Relaxed crystal structures

CaCr2Se4 (P2/m), relaxed in r2SCAN:
{"group": "P2/m", "cell": {"a": 6.394, "b": 3.782, "c": 6.95, "beta": 107.52}, "sites": [["Ca", "1a", 0, 0, 0], ["Cr", "1f", 0, 0.5, 0.5], ["Cr", "1g", 0.5, 0, 0.5], ["Se", "2m", 0.2363, 0, 0.7071], ["Se", "2n", 0.2689, 0.5, 0.2911]]}

Lu2MnSe4 (Fd-3m), relaxed in r2SCAN:
{"group": "Fd-3m", "origin": 2, "cell": {"a": 11.405}, "sites": [["Lu", "16c", 0, 0, 0], ["Mn", "8b", 0.375, 0.375, 0.375], ["Se", "32e", 0.2454, 0.2454, 0.2454]]}
